Relaxed structures from a DFT study of interstitial O in a stack of amorphous HfO2 between TaN(001) electrodes with 4.8 more O per nm²

They can include metastable forms and reference structures, such as a clean host or a free molecule. Learned potentials proposed many of the starting structures, and made any amorphous part.

A periodic cell (Hf57N65O127Ta65), relaxed in r2SCAN:
314
Lattice="11.2093 0 0 0 11.2093 0 -0.2153 0.2225 28.7962" pbc="T T T"
Ta 3.663 1.079 0.006
N 5.865 1.278 0.045
Ta 9.783 4.285 0.016
Ta 7.048 6.284 0.039
Ta 1.886 9.72 -0.001
Ta 7.979 1.864 0.069
Ta 5.497 3.544 0.098
N 0.589 4.857 0.134
N 10.963 9.214 0.076
N 8.335 10.773 0.075
N 3.257 3.184 0.153
N 4.971 5.701 0.156
N 9.206 6.619 0.201
N 2.306 7.611 0.213
N 6.809 8.393 0.185
N 4.172 10.137 0.169
N 2.767 5.406 1.516
Ta 1.535 0.632 1.894
Ta 10.065 2.336 1.949
N 0.143 7.044 1.949
N 4.52 7.945 2.038
Ta 7.516 3.904 2.077
N 2.049 9.645 2.13
N 10.501 0.113 2.22
N 3.614 1.155 2.174
Ta 5.785 1.376 2.245
N 1.059 2.804 2.212
N 6.979 6.029 2.219
N 8.869 8.794 2.221
N 6.275 10.425 2.182
Ta 8.317 10.947 2.189
Ta 3.137 3.438 2.297
N 5.328 3.576 2.283
N 9.698 4.484 2.284
Ta 0.786 4.99 2.286
Ta 9.138 6.637 2.343
Ta 2.387 7.382 2.288
Ta 6.71 8.241 2.347
Ta 11.078 9.159 2.262
N 7.934 1.817 2.408
Ta 4.741 5.725 2.357
Ta 4.168 10.164 2.366
N 1.585 0.662 3.972
N 10.195 2.292 4.035
Ta 0.291 6.972 4.205
Ta 1.769 9.578 4.234
Ta 4.499 7.866 4.341
Ta 10.61 0.221 4.393
Ta 3.73 0.901 4.382
Ta 5.342 3.602 4.412
N 7.538 4.017 4.355
Ta 7.219 6.286 4.372
N 10.841 9.01 4.426
Ta 6.079 10.553 4.448
N 8.386 10.862 4.386
N 3.251 3.092 4.507
Ta 2.806 5.342 4.483
N 9.427 6.435 4.494
Ta 8.793 8.586 4.493
N 5.939 1.511 4.556
Ta 1.036 2.685 4.561
N 0.626 4.867 4.568
N 5.035 5.76 4.648
N 6.598 8.425 4.599
Ta 8.191 1.88 4.658
Ta 9.732 4.299 4.712
N 2.349 7.504 4.717
N 3.897 9.937 4.659
O 0.766 10.605 5.696
N 3.524 0.935 6.613
Ta 7.704 3.996 6.601
N 7.123 6.18 6.607
N 0.13 6.981 6.564
N 6.457 10.552 6.58
Ta 8.68 10.946 6.572
N 7.896 1.812 6.741
Ta 2.966 3.057 6.709
N 5.367 3.559 6.65
N 2.814 5.295 6.716
Ta 9.252 6.746 6.657
N 4.414 7.885 6.654
N 8.867 8.83 6.689
Ta 5.675 1.333 6.83
Ta 10.196 2.304 6.789
Ta 0.647 4.671 6.751
Ta 6.587 8.4 6.838
Ta 11.06 9.191 6.833
Ta 5.005 5.778 6.938
Ta 2.166 7.538 6.919
Ta 4.22 10.064 6.854
Ta 1.413 0.771 7.005
N 9.754 4.552 7.013
N 2.166 9.626 7.256
N 10.531 0.25 7.422
N 1.003 2.754 7.626
Ta 7.961 2.091 8.824
N 3.35 3.152 8.806
N 7.614 4.134 8.803
N 9.236 6.782 8.804
Ta 6.314 10.418 8.818
N 8.391 10.853 8.763
Ta 3.805 0.975 8.895
N 9.953 2.411 8.9
Ta 5.362 3.723 8.904
Ta 7.114 6.187 8.873
N 5.899 1.495 9.013
Ta 2.788 5.264 9.025
Ta 0.391 7.124 8.955
Ta 4.658 7.894 8.954
N 6.862 8.345 9.039
N 10.89 9.137 9.001
N 1.556 0.558 9.062
N 0.652 4.909 9.12
N 2.564 7.452 9.063
N 4.118 9.988 9.115
N 4.921 5.773 9.243
Ta 1.858 9.555 9.205
Ta 9.79 4.611 9.395
Ta 10.454 11.133 9.398
Ta 0.675 2.551 9.685
Ta 8.752 8.737 9.684
O 7.909 2.255 10.801
O 6.248 10.541 10.82
O 10.93 1.055 10.922
O 5.176 3.6 10.882
O 7.154 5.906 10.864
O 4.07 0.883 10.984
O 2.755 5.031 10.975
O 9.797 5.671 11.039
O 9.405 10.25 10.952
O 10.649 3.537 11.091
O 0.757 7.204 11.077
O 4.73 7.9 11.103
O 2.305 9.711 11.133
O 1.818 2.341 11.272
Hf 6.095 1.323 11.39
O 8.45 8.113 11.464
Hf 5.264 5.914 11.559
Hf 4.347 9.964 11.681
Hf 0.71 5.271 11.947
Hf 3.482 3.111 12.271
Hf 8.974 2.612 12.52
Hf 8.639 6.298 12.537
Hf 0.859 0.925 12.614
Hf 1.38 8.505 12.593
O 0.229 10.203 12.719
O 7.65 1.052 12.854
Hf 9.351 9.59 12.864
O 5.31 2.394 13.034
O 8.002 4.311 12.97
O 4.369 4.896 13.082
O 6.522 6.582 13.112
O 5.363 11.01 13.079
O 1.888 4.079 13.247
O 10.338 7.886 13.215
O 3.276 9.143 13.348
O 2.675 1.335 13.392
O 1.641 6.571 13.393
O 10.635 1.953 13.495
O 10.539 5.359 13.487
O 7.745 8.948 14.152
Hf 6.168 1.136 14.332
O 9.509 10.792 14.501
Hf 3.021 5.213 14.583
O 8.508 2.569 14.705
O 4.299 6.954 14.702
O 8.506 6.253 14.819
Hf 6.329 7.55 14.833
O 1.223 8.591 14.826
Hf -0.11 6.743 14.883
Hf 7.49 4.33 14.99
O 0.739 0.452 15.125
O 3.397 3.2 15.141
Hf 2.644 1.176 15.388
Hf 3.317 8.55 15.376
Hf 10.009 1.432 15.503
O 4.569 0.685 15.576
O 5.225 9.21 15.707
O 7.143 0.161 15.811
O 6.173 3.021 15.862
O 1.655 6.202 15.875
O 10.074 8.351 15.893
Hf 8.39 9.761 15.968
O 6.352 5.867 16.08
Hf 0.411 9.853 16.158
O -0.079 2.873 16.327
O 2.593 10.319 16.47
O 7.399 8.074 16.667
O 8.429 4.324 16.846
O 3.773 5.139 16.771
O 10.553 5.737 16.768
Hf 8.634 6.468 16.918
O 9.938 10.828 16.897
Hf 4.38 3.23 16.957
Hf 5.533 10.759 17.059
O 2.732 2.008 17.229
O 3.54 7.666 17.279
O 9.012 1.799 17.505
O 5.46 1.577 17.845
Hf 10.384 3.916 17.764
Hf 2.149 6.211 17.857
Hf 5.282 6.401 17.856
O 0.888 8.891 17.878
O 7.258 10.181 17.94
O 0.863 0.494 18.073
Hf 7.279 2.728 18.059
O 5.771 4.264 18.376
O 9.457 7.608 18.391
O 1.296 4.342 18.466
O 7.361 6.291 18.648
Hf 2.33 10.31 18.701
Hf 10.145 0.39 18.82
O 4.481 10.601 18.813
Hf 1.734 2.299 18.946
O 5.63 8.078 19.111
Hf 7.663 8.521 19.097
O 10.918 2.402 19.182
O 3.689 3.077 19.215
O 3.782 5.92 19.171
O 8.551 3.701 19.323
O 1.012 6.794 19.491
O 9.357 9.836 19.514
Hf 10.913 8.404 19.553
Hf 4.736 1.321 19.836
O 6.819 1.641 19.798
O 2.697 0.807 19.965
O 0.673 10.186 20.06
O 10.354 4.988 20.242
O 2.89 9.016 20.153
O 9.194 1.177 20.434
Hf 4.575 4.492 20.365
Hf 8.249 5.423 20.394
O 8.481 7.387 20.75
Hf 4.835 9.093 20.78
Hf 10.053 2.93 21.007
Hf 1.134 5.385 21.013
O 7.043 9.473 20.96
O 6.385 4.929 21.217
Hf 7.495 0.374 21.286
O 1.023 3.196 21.287
O 5.317 11.291 21.366
O 4.905 2.738 21.488
O 3.124 4.995 21.628
O 10.922 8.438 21.684
O 4.802 7.424 21.803
Hf 1.682 9.566 21.852
O 8.63 4.169 22.098
O 1.922 7.183 22.074
Hf 8.645 8.625 22.352
O 3.593 9.927 22.393
O 8.956 10.634 22.399
O 0.928 11.284 22.61
O 7.252 1.704 22.701
O 10.415 1.902 22.669
O 0.12 5.364 22.705
Hf 6.332 3.521 22.828
Hf 3.731 6.408 23.104
O 9.365 6.889 23.145
Hf 4.402 0.294 23.348
Hf 1.098 2.377 23.293
Hf 0.319 7.355 23.444
Hf 10.408 11.129 23.705
O 4.853 4.734 23.841
Hf 9.439 4.9 23.849
O 2.849 1.451 23.996
O 7.426 8.434 23.968
O 1.49 9.004 23.957
O 6.212 10.847 23.98
O 10.068 9.064 24.16
O 5.317 2.153 24.301
O 2.164 3.858 24.273
O 7.601 3.496 24.527
O 4.566 7.955 24.494
O 10.805 3.561 24.581
O 2.165 6.605 24.568
O 9.062 1.018 24.746
O 0.498 1.126 24.982
Hf 7.132 1.349 25.007
O 8.066 5.853 24.967
O 10.702 6.26 25.039
O 3.72 10.443 25.022
Hf 6.056 9.271 25.247
Hf 3.937 3.397 25.349
Hf 8.962 7.652 25.267
Hf 2.849 8.422 25.456
Hf 1.025 4.926 25.622
Hf 2.218 0.418 25.876
Hf 10.082 2.252 26.226
Hf 7.363 4.506 26.389
O 7.832 8.935 26.486
O 6.375 11.185 26.462
O 2.895 4.733 26.56
O 3.486 1.722 26.663
O 7.85 2.255 26.747
O 5.414 3.792 26.748
O 9.423 4.364 26.734
O 0.721 3.201 26.786
O 1.903 9.777 26.751
O 10.242 0.301 26.858
O 6.764 6.381 26.963
O 1.069 6.54 27.019
O 3.549 7.268 27.046
O 10.022 7.951 26.992
O 5.084 9.164 27.041
N 1.427 0.841 28.23
Ta 2.623 5.856 28.231
Ta 8.699 8.874 28.299
Ta 6.019 10.625 28.273
N 9.948 2.438 28.472
Ta -0.04 7.269 28.544
Ta 4.414 8.128 28.644
Ta 10.503 0.363 28.716
N 7.413 4.313 28.651
Ta 0.938 2.917 28.764

A periodic cell (Hf57N65O126Ta65), relaxed in r2SCAN:
313
Lattice="11.2093 0 0 0 11.2093 0 -0.2153 0.2225 28.7962" pbc="T T T"
Ta 10.721 0.12 0.029
Ta 7.141 6.339 0.041
Ta 3.598 1.115 0.087
N 5.826 1.347 0.057
Ta 7.959 1.898 0.117
Ta 1.045 2.749 0.108
Ta 5.485 3.615 0.101
Ta 9.752 4.282 0.117
Ta 1.995 9.771 0.115
N 8.343 10.867 0.08
N 3.231 3.198 0.184
N 0.581 4.866 0.223
N 5.013 5.76 0.167
N 9.295 6.503 0.192
N 6.727 8.398 0.165
N 11.088 9.226 0.159
N 4.16 10.174 0.195
N 2.328 7.646 0.261
N 2.818 5.441 1.557
N 8.87 8.667 1.595
N 0.209 7.046 2.049
Ta 1.574 0.541 2.091
Ta 10.119 2.368 2.097
Ta 7.466 3.861 2.091
N 4.594 7.991 2.086
N 3.688 1.227 2.205
Ta 5.916 1.48 2.227
N 7.037 6.097 2.217
N 6.279 10.513 2.151
N 10.564 0.111 2.336
Ta 3.137 3.468 2.306
N 5.29 3.6 2.283
Ta 6.833 8.36 2.346
N 1.873 9.546 2.307
Ta 8.454 10.656 2.302
N 8.069 1.688 2.366
N 1.074 2.777 2.359
N 9.691 4.502 2.377
Ta 0.839 5.012 2.362
Ta 4.821 5.758 2.353
Ta 9.202 6.685 2.376
Ta 2.427 7.384 2.376
Ta 10.845 9.094 2.382
Ta 4.086 10.185 2.376
N 10.106 2.243 4.348
N 7.454 4.085 4.321
Ta 0.159 7.09 4.314
Ta 4.441 7.797 4.336
N 1.47 0.576 4.392
Ta 3.706 0.855 4.362
Ta 5.293 3.77 4.424
Ta 7.224 6.298 4.353
Ta 2.085 9.723 4.445
Ta 6.163 10.437 4.367
N 8.277 10.975 4.43
N 5.79 1.485 4.462
N 3.255 3.057 4.477
N 0.57 4.927 4.547
Ta 2.834 5.339 4.528
Ta 8.871 8.781 4.48
Ta 10.468 0.132 4.609
Ta 7.945 1.933 4.595
Ta 1.075 2.73 4.59
N 9.317 6.538 4.614
N 2.289 7.535 4.616
N 6.628 8.354 4.642
N 11.11 9.248 4.607
Ta 9.641 4.334 4.667
N 5.041 5.834 4.694
N 4.152 9.922 4.695
N 3.692 1.003 6.609
Ta 10.332 2.335 6.646
N 5.272 3.628 6.61
Ta 7.591 3.946 6.601
N 7.211 6.186 6.627
N 0.255 6.872 6.625
N 4.427 7.883 6.615
N 6.259 10.575 6.587
Ta 8.479 10.84 6.605
Ta 1.456 0.778 6.673
Ta 5.989 1.584 6.679
N 8.212 1.79 6.705
Ta 3.02 3.086 6.686
Ta 0.682 4.652 6.71
N 8.852 8.786 6.694
N 1.962 9.757 6.675
N 2.811 5.323 6.759
Ta 9.393 6.784 6.808
Ta 2.263 7.528 6.809
N 10.606 0.105 6.917
Ta 6.564 8.352 6.879
Ta 11.11 9.083 6.858
Ta 4.115 10.041 6.948
N 9.746 4.51 6.952
Ta 5.037 5.778 6.963
N 1.065 2.714 7.54
N 8.37 10.825 8.738
N 1.648 0.54 8.837
Ta 7.944 2.083 8.778
N 9.998 2.275 8.794
N 3.373 3.107 8.77
N 7.653 4.108 8.811
Ta 6.281 10.356 8.824
Ta 3.769 0.878 8.876
N 5.881 1.465 8.92
Ta 5.384 3.719 8.87
Ta 7.118 6.168 8.885
N 9.266 6.75 8.875
Ta 0.329 7.196 8.911
N 0.683 4.936 8.997
Ta 2.855 5.197 9.011
N 2.505 7.424 8.955
Ta 4.586 7.857 8.977
N 10.968 9.216 9.045
Ta 2.074 9.678 8.972
N 6.909 8.325 9.074
Ta 10.358 11.132 9.149
N 4.175 9.939 9.222
N 4.961 5.779 9.269
Ta 9.838 4.509 9.353
Ta 0.702 2.446 9.569
Ta 8.816 8.73 9.715
O 11.095 0.864 10.698
O 7.944 2.187 10.764
O 6.248 10.578 10.821
O 4.039 0.857 10.933
O 5.207 3.545 10.857
O 2.735 4.961 10.947
O 7.178 5.883 10.876
O 9.391 10.271 10.926
O 10.679 3.431 10.991
O 9.799 5.549 11.037
O 0.728 7.161 11.016
O 2.23 9.691 11.012
O 4.695 7.864 11.094
O 1.823 2.303 11.19
Hf 6.072 1.366 11.351
O 8.467 8.089 11.473
Hf 5.292 5.896 11.57
Hf 4.293 9.944 11.637
Hf 0.687 5.244 11.915
Hf 3.432 3.104 12.219
Hf 0.864 0.865 12.482
Hf 8.937 2.631 12.508
Hf 8.643 6.262 12.521
Hf 1.354 8.487 12.51
O 0.206 10.166 12.707
Hf 9.353 9.57 12.825
O 7.555 1.164 12.882
O 5.2 2.349 13.003
O 7.927 4.307 12.953
O 4.351 4.876 13.058
O 6.515 6.59 13.101
O 5.297 10.947 13.07
O 1.865 4.056 13.222
O 10.338 7.851 13.183
O 1.619 6.55 13.345
O 3.221 9.131 13.283
O 2.612 1.318 13.374
O 10.61 1.844 13.365
O 10.525 5.316 13.466
O 7.728 8.93 14.13
Hf 6.029 1.08 14.3
O 9.43 10.808 14.434
Hf 3.002 5.201 14.559
O 8.614 2.652 14.691
O 4.28 6.951 14.669
O 8.497 6.238 14.802
Hf 6.317 7.547 14.826
O 1.208 8.572 14.806
Hf 11.093 6.732 14.851
Hf 7.482 4.317 14.986
O 0.698 0.402 15.141
O 3.335 3.193 15.154
Hf 2.562 1.191 15.384
Hf 10.013 1.391 15.43
Hf 3.294 8.54 15.351
O 4.486 0.684 15.603
O 5.204 9.211 15.687
O 7.093 0.164 15.768
O 6.142 3.022 15.821
O 1.653 6.197 15.852
O 10.058 8.341 15.87
Hf 8.36 9.773 15.924
O 6.344 5.876 16.08
Hf 0.404 9.801 16.174
O -0.048 2.829 16.257
O 2.557 10.287 16.479
O 10.546 5.72 16.718
O 7.4 8.08 16.66
O 3.77 5.127 16.764
O 9.92 10.832 16.836
Hf 4.355 3.209 16.947
O 8.413 4.325 16.855
Hf 8.631 6.466 16.909
Hf 5.514 10.756 17.055
O 2.706 1.979 17.252
O 3.537 7.65 17.255
O 9.003 1.818 17.471
Hf 10.405 3.879 17.669
O 5.463 1.581 17.839
Hf 2.14 6.198 17.85
Hf 5.278 6.387 17.857
O 0.881 8.85 17.896
O 7.255 10.196 17.92
O 0.823 0.461 18.14
Hf 7.266 2.756 18.075
O 1.272 4.321 18.395
O 5.762 4.255 18.37
O 9.465 7.581 18.389
O 7.356 6.289 18.649
Hf 2.326 10.276 18.723
Hf 10.077 0.435 18.752
O 4.475 10.61 18.804
Hf 1.718 2.285 18.971
O 5.64 8.076 19.106
Hf 7.676 8.525 19.078
O 10.894 2.427 19.159
O 3.676 3.075 19.227
O 3.772 5.907 19.17
O 8.546 3.709 19.344
O 1.018 6.769 19.514
O 9.388 9.845 19.462
Hf 10.906 8.384 19.589
Hf 4.729 1.316 19.825
O 6.813 1.653 19.805
O 2.696 0.795 19.977
O 0.744 10.087 20.111
O 2.944 8.979 20.155
O 10.336 5.013 20.339
O 9.19 1.176 20.427
Hf 4.546 4.49 20.393
Hf 8.237 5.428 20.409
O 8.488 7.399 20.747
Hf 4.86 9.064 20.792
O 7.064 9.482 20.941
Hf 10.04 2.943 20.999
Hf 1.113 5.401 21.067
O 6.365 4.919 21.229
Hf 7.501 0.377 21.29
O 1.013 3.205 21.276
O 5.334 11.282 21.352
O 4.888 2.726 21.513
O 3.105 5.009 21.658
O 10.91 8.409 21.723
O 4.816 7.403 21.826
Hf 1.712 9.518 21.876
O 8.6 4.162 22.125
O 1.924 7.223 22.133
Hf 8.636 8.612 22.374
O 3.619 9.921 22.398
O 8.95 10.628 22.407
O 0.886 11.235 22.613
O 7.231 1.699 22.719
O 10.402 1.923 22.677
Hf 6.325 3.516 22.85
O 0.148 5.365 22.786
Hf 3.73 6.427 23.152
O 9.36 6.881 23.173
Hf 4.462 0.309 23.303
Hf 1.086 2.367 23.295
Hf 0.31 7.373 23.521
Hf 10.397 11.119 23.713
O 2.837 1.388 23.894
O 4.827 4.731 23.874
Hf 9.441 4.904 23.86
O 7.393 8.412 23.959
O 1.491 9.025 24.042
O 6.251 10.856 24.004
O 10.047 9.063 24.191
O 5.296 2.147 24.346
O 2.135 3.804 24.343
O 4.548 7.927 24.518
O 7.579 3.482 24.566
O 10.773 3.559 24.648
O 2.147 6.605 24.623
O 9.066 1.003 24.807
O 0.503 1.133 24.976
Hf 7.128 1.346 25.05
O 8.085 5.83 25.01
O 3.782 10.438 24.987
O 10.685 6.263 25.095
Hf 8.919 7.67 25.316
Hf 6.045 9.281 25.278
Hf 3.935 3.429 25.392
Hf 2.866 8.434 25.512
Hf 2.272 0.387 25.745
Hf 0.99 4.908 25.68
Hf 10.082 2.248 26.283
Hf 7.385 4.498 26.429
O 7.751 8.94 26.455
O 6.331 11.198 26.514
O 2.864 4.729 26.603
O 3.379 1.706 26.683
O 7.862 2.252 26.794
O 5.411 3.82 26.765
O 9.431 4.342 26.844
O 1.951 9.872 26.817
O 0.671 3.195 26.897
O 10.341 0.34 26.95
O 6.799 6.394 26.981
O 10.019 8.056 27.02
O 4.984 9.16 27.041
O 1.01 6.528 27.094
O 3.507 7.23 27.061
Ta 2.592 5.865 28.279
Ta 8.738 9.026 28.338
Ta 6.003 10.62 28.329
N 1.342 0.899 28.578
N 9.896 2.392 28.634
Ta -0.091 7.296 28.586
N 7.383 4.332 28.677
Ta 4.342 8.133 28.656
